Relaxed structures from a DFT study of these cases:
- an O vacancy near the interface of amorphous Al2O3 on amorphous InGaZnO4
- an O vacancy with added F near the interface of amorphous Al2O3 on amorphous InGaZnO4

They can include metastable forms and reference structures, such as a clean host or a free molecule. Learned potentials proposed many of the starting structures, and made any amorphous part.

A periodic cell (Al52FGa20In20O157Zn20, charge +1), relaxed in r2SCAN:
270
Lattice="11 0 0 0 11 0 0 0 25.6374" pbc="T T T"
Ga 8.377 3.794 0.263
O 7.486 9.477 0.363
In 2.619 3.908 0.486
Zn 6.92 0.323 0.554
Zn 3.632 0.5 0.672
O 5.865 7.23 0.783
O 9.103 5.387 1.05
O 1.388 7.678 1.022
Ga 5.729 5.291 1.106
In 3.624 7.528 1.064
O 5.86 3.231 1.176
In 0.082 6.095 1.247
O 3.874 5.418 1.277
O 3.33 9.723 1.538
O 3.091 2.179 1.628
O 9.042 2.729 1.622
Zn 10.968 2.806 1.612
O 0.386 0.883 1.683
Zn 1.382 9.62 1.728
O 5.651 0.332 2.145
O 0.953 4.358 2.198
In 7.965 8.838 2.228
Ga 5.816 2.096 2.575
O 8.716 10.678 2.745
O 9.422 7.486 2.779
O 6.419 5.512 2.92
Zn 8.477 5.625 2.913
Ga 10.42 0.24 3.081
O 4.343 7.691 3.128
In 4.449 9.865 3.324
Ga 2.874 1.955 3.415
Zn 8.842 2.788 3.535
O 0.431 9.657 3.489
O 1.009 6.653 3.584
O 6.534 9.233 3.813
O 7.109 2.031 3.914
O 4.595 2.66 3.883
Zn 4.97 4.64 4.025
Ga 1.322 4.781 3.977
Ga 10.742 7.937 4.019
O 3.036 0.26 4.073
O 9.275 4.494 4.286
Zn 2.846 7.107 4.251
O 10.067 1.44 4.428
O 1.682 2.901 4.403
In 6.026 7.223 4.396
In 7.664 0.038 4.543
O 3.167 5.174 4.548
Zn 1.719 10.127 4.966
O 7.871 6.905 5.248
O 3.058 8.767 5.176
Ga 5.652 2.333 5.516
Zn 0.068 2.694 5.638
O 6.123 4.146 5.595
O 0.775 4.784 5.839
O 10.729 8.037 5.819
O 8.901 10.123 5.921
O 6.367 0.708 6.005
In 8.261 4.957 6.012
O 5.043 6.757 6.177
In 2.716 3.927 6.329
O 4.055 2.221 6.558
Zn 0.303 6.394 6.748
O 0.999 10.62 6.733
In 8.739 8.178 6.782
In 3.889 8.207 7.031
Zn 2.731 0.788 7.124
O 9.664 2.476 7.114
In 9.965 0.356 7.21
O 1.418 2.423 7.177
Zn 5.607 5.286 7.401
O 9.464 6.191 7.446
O 4.16 10.287 7.442
O 1.821 7.483 7.617
O 7.422 4.407 7.839
Ga 0.886 9.084 7.793
O 6.979 8.759 7.853
In 6.323 10.783 7.871
O 3.909 4.432 7.979
O 8.312 0.345 8.549
Ga 4.3 2.658 8.51
O 10.162 8.907 8.466
O 5.989 1.876 8.617
In 8.015 2.539 8.584
In 0.212 3.039 8.781
O 3.251 1.123 9.111
Zn 8.539 5.497 9.066
O 4.196 8.232 9.159
O 10.824 0.962 9.287
O 5.89 6.014 9.286
O 1.907 9.644 9.33
Ga 3.82 10.113 9.355
Zn 2.214 7.511 9.619
O 9.447 3.808 9.669
In 6.3 8.052 9.687
Zn 1.539 0.448 9.967
O 1.641 3.875 10.005
O 5.595 10.422 9.989
Ga 9.974 7.945 10.087
O 8.304 7.077 10.218
O 4.49 3.347 10.367
Ga 4.665 5.217 10.374
O 0.437 6.91 10.39
In 9.266 0.216 10.53
Zn 5.909 1.456 10.576
O 7.856 1.781 10.716
O 3.155 6.319 10.801
Ga 2.82 2.952 11.168
O 9.737 9.36 11.295
O 2.045 1.349 11.559
In 1.197 5.314 11.611
In 9.132 3.061 11.735
O 3.418 9.338 11.744
O 5.397 5.88 12.027
Zn 7.485 6.376 11.996
Ga 4.22 7.468 11.958
O 5.929 8.405 11.975
Zn 5.096 10.306 12.238
O 5.127 1.23 12.293
O 10.963 3.662 12.295
O 10.056 1.012 12.451
O 8.102 4.669 12.465
O 2.806 4.138 12.551
Ga 0.862 1.238 12.929
Ga 9.821 8.924 13.106
O 8.32 7.775 13.251
Ga 2.314 9.134 13.252
Zn 4.33 4.821 13.434
O 0.567 8.284 13.38
O 3.243 7.379 13.481
O 0.592 5.622 13.635
Ga 5.955 2.014 13.686
O 7.824 2.206 13.748
Ga 6.707 8.465 13.797
O 1.515 10.757 13.814
O 5.881 3.818 14.021
O 6.303 10.228 14.032
Al 0.062 4.007 14.093
Al 7.729 4.098 14.09
O 0.791 2.378 14.327
Al 0.668 7.01 14.627
O 9.541 9.999 14.567
In 9.328 1.11 14.784
O 9.418 3.836 14.852
O 7.452 5.618 15.049
O 3.128 9.276 15.049
O 5.733 7.637 15.217
O 4.131 5.717 15.299
Al 3.651 7.545 15.292
O 5.357 1.466 15.383
O 10.228 7.287 15.591
Al 1.946 10.476 15.555
O 3.074 3.401 15.745
O 1.99 6.802 15.728
Al 6.22 10.947 15.652
Al 5.817 5.742 15.832
Al 1.399 2.517 16.044
O 0.693 4.264 15.98
Al 2.47 5.061 16.028
Al 8.667 6.527 16.017
Al 9.849 9.028 16.067
O 7.862 0.333 16.211
O 2.256 1.01 16.264
O 8.193 8.283 16.314
O 0.502 9.708 16.325
Al 4.608 2.792 16.374
O 10.516 1.894 16.493
Al 9.791 3.59 16.668
O 5.736 4.147 16.769
O 5.557 9.776 16.773
Al 6.533 8.249 16.924
O 8.066 2.853 17.227
O 8.94 5.186 17.177
O 3.976 7.698 17.249
O 6.653 6.426 17.37
Al 7.276 4.376 17.613
O 2.764 10.207 17.695
Al 7.918 1.19 17.76
O 2.541 5.22 17.8
Al 4.211 9.342 17.818
O 4.298 1.981 17.898
O 1.552 2.608 18.013
Al 1.026 9.625 18.033
Al 2.655 1.082 18.108
Al 2.743 6.895 18.271
O 10.339 3.548 18.473
O 1.395 7.982 18.504
O 10.201 9.134 18.482
O 6.494 0.579 18.609
Al 10.901 1.82 18.62
Al 1.183 4.329 18.614
O 6.78 8.543 18.695
O 0.883 0.236 18.8
O 9.336 0.859 18.75
O 0.149 5.778 18.829
Al 7.241 6.832 19.133
Al 9.487 5.088 19.178
Al 10.727 7.471 19.213
O 7.5 4.788 19.322
O 8.979 6.876 19.299
Al 5.133 1.571 19.437
O 4.591 9.389 19.6
Al 9.526 10.336 19.622
Al 6.416 10.025 19.753
O 3.351 0.938 19.862
O 3.49 6.772 19.878
O 1.917 4.275 20.307
O 5.991 6.441 20.34
O 0.488 1.945 20.426
O 6.004 2.865 20.419
O 8.031 10.215 20.467
Al 1.027 0.224 20.687
Al 4.88 7.812 20.683
O 5.603 0.413 20.844
Al 6.195 4.679 20.774
O 2.122 9.769 20.799
O 9.82 4.739 20.903
O 0.15 7.495 20.936
Al 3.792 10.522 20.894
Al 2.991 5.516 21.007
O 10.497 10.391 21.053
Al 1.341 3.035 21.447
O 6.227 8.836 21.437
O 4.428 4.665 21.636
Al 1.708 8.18 21.702
Al 6.63 1.723 21.776
Al 0.1 5.812 21.765
O 3.663 8.205 21.973
O 1.86 6.294 22.111
Al 7.63 9.671 22.091
O 8.305 2.385 22.203
Al 8.927 4.213 22.349
O 7.244 4.899 22.289
O 2.757 2.514 22.449
O 1.09 0.471 22.507
O 0.466 3.992 22.62
O 3.913 10.941 22.701
Al 10.675 10.269 22.849
Al 4.189 3.441 22.897
O 9.093 9.121 22.948
O 7.04 0.155 22.971
O 9.834 5.984 23.042
O 5.662 2.477 23.09
O 0.805 8.82 23.19
Al 2.555 0.917 23.262
Al 4.229 7.933 23.588
Al 6.684 5.772 23.727
O 5.152 6.5 23.739
Al 9.32 7.516 23.654
Al 5.393 10.854 23.671
Al 8.741 1.732 23.816
O 10.048 0.565 24.097
O 9.345 3.581 24.171
O 7.68 7.19 24.211
O 5.435 9.155 24.201
Al 0.141 3.937 24.32
O 4.12 3.544 24.665
O 2.941 8.062 24.736
O 2.287 0.745 24.935
Al 1.198 8.461 24.921
Al 5.748 2.676 24.993
F 10.387 7.645 25.049
O 5.225 0.853 25.131
O 7.544 1.981 25.137
O 6.778 4.642 25.131
O 1.044 5.132 25.228
Al 6.582 8.213 25.164
O 0.555 2.571 25.343
Al 0.529 0.718 25.421
O 0.559 9.938 25.634

A periodic cell (Al52FGa20In20O157Zn20, charge +1), relaxed in HSE06:
270
Lattice="11 0 0 0 11 0 0 0 25.6374" pbc="T T T"
O 7.612 9.486 0.247
O 0.188 9.836 0.201
Ga 8.347 3.789 0.263
In 2.621 3.941 0.501
Zn 6.822 0.232 0.582
O 5.743 7.202 0.618
Zn 3.591 0.516 0.684
O 9.082 5.364 1.019
O 1.365 7.697 0.956
Ga 5.699 5.309 1.075
In 3.64 7.553 1.056
O 5.825 3.232 1.167
In 9.372 9.168 1.21
O 3.843 5.437 1.267
In 0.075 6.07 1.268
O 3.031 2.184 1.616
O 9.069 2.717 1.582
Zn 10.988 2.813 1.597
O 3.311 9.735 1.558
O 0.36 0.868 1.689
Zn 1.443 9.665 1.816
O 5.574 0.326 2.11
O 0.963 4.361 2.208
Ga 5.825 2.077 2.548
O 9.718 7.534 2.486
O 8.845 10.542 2.692
O 6.411 5.586 2.848
Zn 8.445 5.756 2.851
O 4.389 7.733 3.074
Ga 10.442 0.303 3.174
Ga 2.914 1.992 3.426
In 4.382 9.905 3.398
Zn 8.831 2.832 3.508
O 0.456 9.691 3.499
O 1.124 6.665 3.555
O 7.161 1.925 3.805
O 4.647 2.66 3.875
Ga 10.815 7.919 3.943
Zn 5.047 4.688 4.009
Ga 1.395 4.81 3.975
O 2.956 0.295 4.071
O 9.234 4.563 4.206
Zn 2.949 7.098 4.24
In 6.107 7.399 4.31
O 6.17 9.476 4.339
O 10.127 1.556 4.424
O 1.746 2.951 4.415
In 7.622 10.935 4.462
O 3.238 5.176 4.554
Zn 1.697 10.118 5.018
O 7.966 6.989 5.061
O 3.052 8.776 5.148
Ga 5.737 2.369 5.517
O 6.209 4.169 5.518
Zn 0.124 2.768 5.665
O 10.737 8.035 5.723
O 0.828 4.827 5.828
In 8.249 5.053 5.928
O 8.963 10.166 5.853
O 6.693 0.937 6.11
O 5.142 6.807 6.106
In 2.779 3.947 6.319
O 4.143 2.25 6.552
Zn 0.332 6.452 6.716
In 8.785 8.229 6.694
O 1.015 10.657 6.767
In 3.972 8.251 6.951
Zn 2.779 0.853 7.106
In 9.971 0.376 7.188
O 1.49 2.481 7.19
O 9.754 2.48 7.153
Zn 5.643 5.349 7.388
O 9.451 6.254 7.366
O 4.247 10.336 7.353
O 1.853 7.548 7.596
O 7.461 4.438 7.767
O 7.065 8.793 7.829
In 6.418 10.816 7.819
O 3.974 4.452 7.946
Ga 0.951 9.149 7.861
In 8.049 2.567 8.54
Ga 4.368 2.692 8.523
O 10.218 8.916 8.453
O 8.384 0.374 8.567
O 6.044 1.908 8.674
In 0.242 3.033 8.792
Zn 8.564 5.533 9
O 3.317 1.135 9.089
O 4.245 8.269 9.064
Ga 3.901 10.16 9.239
O 10.903 0.976 9.325
O 5.926 6.051 9.296
O 2.004 9.689 9.346
O 9.458 3.837 9.637
Zn 2.278 7.521 9.583
In 6.327 8.096 9.647
O 5.657 10.402 9.922
Zn 1.628 0.481 10.006
O 1.627 3.908 10.022
Ga 10.001 7.967 10.073
O 8.338 7.093 10.201
O 4.474 3.404 10.363
Ga 4.704 5.259 10.393
O 0.476 6.947 10.398
In 9.347 0.253 10.546
Zn 6.006 1.39 10.586
O 7.933 1.79 10.719
O 3.204 6.372 10.797
Ga 2.821 3.01 11.178
O 9.754 9.375 11.293
O 2.083 1.397 11.603
In 1.196 5.351 11.624
In 9.148 3.117 11.705
O 3.414 9.329 11.836
O 5.415 5.901 12.05
Zn 7.504 6.384 11.977
Ga 4.226 7.49 11.999
O 5.924 8.424 11.984
O 5.194 1.223 12.292
O 10.952 3.706 12.299
Zn 5.056 10.31 12.31
O 10.088 1.031 12.492
O 2.807 4.203 12.545
O 8.087 4.667 12.48
Ga 0.892 1.238 12.969
Ga 9.81 8.919 13.095
O 8.303 7.786 13.25
Ga 2.299 9.113 13.312
Zn 4.333 4.853 13.449
O 0.548 8.28 13.426
O 3.247 7.354 13.523
Ga 5.949 2.02 13.717
O 0.598 5.623 13.657
O 7.81 2.207 13.791
Ga 6.685 8.452 13.806
O 1.511 10.75 13.865
O 5.87 3.822 14.044
Al 0.055 4.012 14.098
Al 7.726 4.093 14.103
O 6.262 10.204 14.075
O 0.833 2.417 14.331
O 9.511 9.995 14.555
Al 0.648 6.995 14.66
In 9.294 1.099 14.79
O 9.416 3.851 14.862
O 7.44 5.597 15.082
O 3.08 9.239 15.106
O 5.723 7.615 15.241
O 4.11 5.697 15.347
Al 3.624 7.513 15.33
O 5.33 1.457 15.403
O 10.189 7.267 15.596
Al 1.908 10.449 15.614
Al 6.186 10.934 15.682
O 3.051 3.388 15.798
O 1.962 6.777 15.768
Al 5.802 5.711 15.852
O 0.668 4.256 16.023
Al 9.81 9.007 16.025
Al 1.374 2.51 16.064
Al 2.443 5.042 16.073
Al 8.635 6.512 16.058
O 7.83 0.322 16.226
O 2.212 0.994 16.3
O 8.173 8.273 16.345
Al 4.582 2.772 16.411
O 0.441 9.686 16.365
O 10.488 1.885 16.473
Al 9.787 3.586 16.673
O 5.719 4.121 16.8
O 5.522 9.757 16.799
Al 6.501 8.227 16.938
O 8.056 2.839 17.241
O 8.93 5.172 17.21
O 3.945 7.671 17.284
O 6.647 6.402 17.384
Al 7.266 4.357 17.625
O 2.707 10.176 17.705
Al 7.888 1.179 17.771
O 2.498 5.204 17.845
Al 4.164 9.32 17.827
O 4.262 1.947 17.924
O 1.515 2.587 18.046
Al 2.611 1.058 18.134
Al 0.966 9.595 18.074
Al 2.706 6.877 18.307
O 10.316 3.533 18.494
O 6.466 0.56 18.63
Al 10.874 1.806 18.646
O 1.359 7.958 18.556
O 10.183 9.108 18.57
Al 1.146 4.307 18.653
O 6.731 8.507 18.714
O 0.846 0.217 18.831
O 9.308 0.844 18.759
O 0.122 5.758 18.919
Al 9.454 5.065 19.215
Al 7.206 6.8 19.153
O 7.466 4.762 19.337
O 8.941 6.848 19.344
Al 10.69 7.455 19.282
Al 5.095 1.529 19.456
O 4.539 9.366 19.609
Al 9.478 10.327 19.641
Al 6.366 9.994 19.76
O 3.315 0.897 19.883
O 3.457 6.745 19.914
O 1.886 4.243 20.346
O 5.978 2.824 20.426
O 5.949 6.404 20.353
O 0.453 1.929 20.453
O 7.98 10.197 20.472
Al 0.968 0.21 20.712
Al 4.841 7.783 20.693
Al 6.151 4.64 20.78
O 2.048 9.757 20.848
O 5.558 0.376 20.867
O 9.775 4.707 20.944
Al 3.737 10.475 20.921
Al 2.961 5.486 21.037
O 0.098 7.488 21.013
O 10.43 10.395 21.079
O 6.184 8.811 21.433
Al 1.314 3.003 21.482
O 4.374 4.578 21.626
Al 1.668 8.163 21.747
Al 6.595 1.696 21.776
Al 0.073 5.772 21.797
O 3.623 8.248 21.973
O 1.836 6.292 22.131
Al 7.573 9.654 22.09
O 8.263 2.354 22.218
O 7.194 4.86 22.295
Al 8.868 4.173 22.37
O 0.997 0.456 22.537
O 2.689 2.444 22.526
O 0.462 3.993 22.638
O 3.851 10.92 22.728
Al 4.141 3.374 22.904
O 9.04 9.095 22.936
Al 10.595 10.251 22.852
O 7.017 0.147 22.971
O 5.617 2.422 23.095
O 9.816 5.956 23.08
Al 2.464 0.831 23.319
O 0.743 8.831 23.288
O 5.041 6.45 23.587
Al 9.225 7.474 23.612
Al 4.236 7.954 23.575
Al 6.58 5.754 23.702
Al 5.36 10.863 23.655
Al 8.663 1.696 23.835
O 7.581 7.173 24.14
O 9.967 0.51 24.154
O 9.318 3.532 24.171
O 5.459 9.161 24.187
Al 0.111 3.899 24.327
O 4.079 3.502 24.669
O 2.966 8.165 24.74
O 2.119 0.409 24.967
Al 5.719 2.658 25.003
Al 1.25 8.545 24.97
O 5.156 0.834 25.123
O 6.728 4.63 25.109
O 7.486 1.951 25.153
F 10.061 7.672 25.151
Al 6.606 8.237 25.176
O 0.567 2.51 25.302
O 1.001 5.084 25.255
Al 0.405 0.699 25.463

A periodic cell (Al52FGa20In20O157Zn20, charge +1), relaxed in HSE06:
270
Lattice="11 0 0 0 11 0 0 0 25.6374" pbc="T T T"
Ga 8.319 3.845 0.236
O 7.519 9.481 0.29
In 2.639 3.85 0.48
O 10.96 9.967 0.461
Zn 6.795 0.252 0.589
O 5.743 7.131 0.551
Zn 3.573 0.515 0.704
O 1.422 7.718 0.944
O 9.102 5.4 1.009
O 5.84 3.239 1.132
Ga 5.675 5.263 1.054
In 3.687 7.544 1.067
O 3.815 5.395 1.233
In 9.254 9.205 1.299
In 0.036 6.212 1.386
Zn 10.9 3.064 1.499
O 3.323 9.733 1.535
O 9.005 2.785 1.563
O 0.334 1.183 1.655
O 3.134 2.181 1.652
Zn 1.424 9.541 1.657
O 5.573 0.361 2.128
O 1.002 4.515 2.164
Ga 5.792 2.118 2.547
O 9.676 7.575 2.566
O 8.826 10.657 2.724
O 6.399 5.594 2.824
Zn 8.411 5.756 2.847
Ga 10.476 0.405 3.081
O 4.412 7.75 3.073
Ga 2.917 2.034 3.447
O 0.472 9.779 3.443
In 4.375 9.941 3.392
Zn 8.821 2.845 3.506
O 1.105 6.761 3.577
O 7.126 1.99 3.821
O 4.643 2.73 3.886
Zn 5.046 4.742 4.017
Ga 1.405 4.884 3.962
Ga 10.812 8.038 3.979
O 2.989 0.352 4.112
O 9.227 4.586 4.197
Zn 2.95 7.157 4.242
In 6.115 7.448 4.336
O 6.172 9.521 4.336
O 10.123 1.583 4.415
O 1.728 3.02 4.374
In 7.626 10.991 4.473
O 3.235 5.238 4.555
Zn 1.687 10.177 4.981
O 7.961 7.021 5.092
O 3.054 8.833 5.136
Ga 5.753 2.418 5.507
O 6.207 4.228 5.532
Zn 0.119 2.811 5.632
O 0.829 4.878 5.812
O 10.753 8.116 5.76
In 8.258 5.08 5.931
O 8.94 10.19 5.873
O 6.709 0.992 6.126
O 5.132 6.849 6.111
In 2.776 3.993 6.313
O 4.148 2.295 6.541
Zn 0.337 6.494 6.709
In 8.781 8.262 6.723
O 1.016 10.695 6.752
In 3.96 8.292 6.949
Zn 2.785 0.888 7.078
O 9.753 2.52 7.138
In 9.973 0.419 7.163
O 1.487 2.517 7.157
O 4.259 10.373 7.346
Zn 5.643 5.379 7.383
O 9.463 6.281 7.364
O 1.859 7.58 7.589
O 7.468 4.465 7.77
Ga 0.941 9.177 7.833
In 6.422 10.849 7.822
O 3.969 4.485 7.947
O 7.061 8.825 7.852
In 8.05 2.59 8.534
Ga 4.367 2.719 8.51
O 10.219 8.935 8.461
O 8.392 0.404 8.559
O 6.043 1.935 8.677
In 0.246 3.058 8.772
Zn 8.576 5.552 8.998
O 3.304 1.168 9.07
O 4.239 8.305 9.062
Ga 3.897 10.198 9.226
O 10.899 1.006 9.314
O 5.918 6.075 9.293
O 2 9.716 9.325
O 9.464 3.853 9.631
Zn 2.277 7.563 9.585
In 6.315 8.116 9.658
O 5.639 10.44 9.936
Zn 1.619 0.502 9.992
O 1.63 3.917 10.013
Ga 10.005 7.979 10.072
O 8.342 7.103 10.201
O 4.475 3.416 10.356
Ga 4.695 5.273 10.381
O 0.482 6.964 10.404
In 9.348 0.266 10.535
Zn 5.999 1.431 10.593
O 7.934 1.802 10.718
O 3.2 6.39 10.788
Ga 2.82 3.012 11.167
O 9.755 9.389 11.291
O 2.083 1.398 11.599
In 1.207 5.363 11.622
In 9.161 3.127 11.689
O 3.401 9.329 11.845
O 5.413 5.91 12.041
Zn 7.5 6.375 11.965
Ga 4.219 7.498 11.998
O 5.916 8.436 11.97
O 5.184 1.236 12.297
O 10.959 3.721 12.289
Zn 5.052 10.322 12.281
O 10.091 1.047 12.495
O 2.815 4.21 12.529
O 8.081 4.658 12.472
Ga 0.898 1.239 12.972
Ga 9.805 8.907 13.085
O 8.294 7.779 13.236
Ga 2.291 9.109 13.319
Zn 4.338 4.856 13.436
O 0.542 8.268 13.432
O 3.246 7.348 13.526
Ga 5.934 2.021 13.731
O 0.627 5.61 13.673
O 7.795 2.198 13.806
Ga 6.678 8.45 13.796
O 1.494 10.744 13.873
O 5.868 3.826 14.045
Al 0.063 4.003 14.087
Al 7.731 4.08 14.095
O 6.258 10.2 14.071
O 0.884 2.438 14.318
O 9.501 9.98 14.541
Al 0.649 6.986 14.671
In 9.276 1.08 14.784
O 9.427 3.844 14.847
O 7.444 5.577 15.08
O 3.057 9.224 15.118
O 5.719 7.599 15.228
O 4.105 5.68 15.347
Al 3.623 7.5 15.331
O 5.327 1.444 15.416
O 10.184 7.251 15.599
Al 1.885 10.435 15.623
Al 6.185 10.918 15.684
O 3.047 3.365 15.824
Al 5.801 5.678 15.838
O 1.962 6.762 15.78
Al 9.795 8.995 16.008
Al 1.367 2.485 16.068
O 0.663 4.233 16.063
Al 2.444 5.023 16.075
Al 8.63 6.492 16.064
O 7.831 0.288 16.237
O 2.205 0.972 16.32
O 8.167 8.257 16.341
O 10.486 1.861 16.43
Al 4.572 2.743 16.436
O 0.416 9.68 16.382
Al 9.795 3.554 16.662
O 5.715 4.094 16.801
O 5.514 9.74 16.794
Al 6.492 8.208 16.927
O 8.061 2.8 17.227
O 8.932 5.138 17.204
O 3.95 7.659 17.277
O 6.652 6.38 17.366
Al 7.271 4.316 17.608
O 2.692 10.152 17.728
Al 7.894 1.146 17.783
O 2.502 5.188 17.847
Al 4.16 9.308 17.829
O 4.255 1.912 17.948
O 1.502 2.553 18.076
Al 0.951 9.58 18.093
Al 2.603 1.027 18.161
Al 2.705 6.866 18.29
O 10.305 3.498 18.505
O 1.341 7.927 18.532
O 6.471 0.522 18.644
Al 1.141 4.289 18.629
O 10.181 9.097 18.605
Al 10.878 1.79 18.716
O 6.734 8.479 18.705
O 9.313 0.833 18.788
O 0.834 0.199 18.874
O 0.109 5.726 18.927
Al 7.2 6.772 19.131
Al 9.438 5.035 19.2
O 7.47 4.711 19.319
O 8.933 6.817 19.323
Al 10.677 7.432 19.259
Al 5.09 1.473 19.476
O 4.548 9.332 19.604
Al 9.491 10.315 19.682
Al 6.374 9.954 19.766
O 3.308 0.846 19.91
O 3.457 6.739 19.9
O 1.879 4.233 20.324
O 5.942 6.35 20.312
O 6.006 2.754 20.43
O 0.447 1.901 20.532
O 7.982 10.187 20.492
Al 6.145 4.584 20.746
Al 4.864 7.748 20.67
Al 0.971 0.172 20.756
O 2.03 9.705 20.83
O 5.539 0.311 20.882
O 9.742 4.701 20.951
Al 2.976 5.459 20.999
O 0.093 7.463 20.987
Al 3.729 10.407 20.958
O 10.433 10.357 21.132
O 6.226 8.744 21.417
Al 1.319 3.029 21.498
O 4.367 4.504 21.558
Al 0.076 5.77 21.734
Al 1.675 8.132 21.716
Al 6.595 1.609 21.791
O 3.657 8.293 21.941
O 1.875 6.303 22.101
Al 7.583 9.619 22.104
O 8.287 2.261 22.219
O 7.215 4.793 22.246
Al 8.825 4.03 22.291
O 2.669 2.426 22.527
O 1.037 0.31 22.586
O 0.513 4.1 22.604
O 3.816 10.91 22.777
Al 4.148 3.338 22.872
Al 10.652 10.155 22.914
O 6.972 0.081 22.973
O 9.063 9.108 22.985
O 5.625 2.391 23.078
O 9.939 5.979 23.154
Al 2.441 0.849 23.373
O 5.117 6.385 23.367
O 0.741 8.616 23.354
Al 4.308 7.866 23.501
Al 6.639 5.726 23.64
Al 9.274 7.492 23.672
Al 5.335 10.815 23.674
Al 8.744 1.754 23.878
O 9.323 3.593 24.123
O 7.598 7.166 24.096
O 10.05 0.602 24.214
Al 0.017 4.467 24.231
O 5.434 9.107 24.185
O 4.107 3.505 24.634
Al 1.338 7.575 24.741
O 3.064 7.794 24.683
O 2.023 0.654 25.047
Al 5.729 2.637 24.968
O 0.814 5.87 24.987
O 5.138 0.82 25.123
O 7.494 1.945 25.124
O 6.742 4.629 25.065
Al 6.611 8.207 25.16
O 0.754 3.258 25.338
F 9.912 7.757 25.271
Al 0.327 0.615 25.577
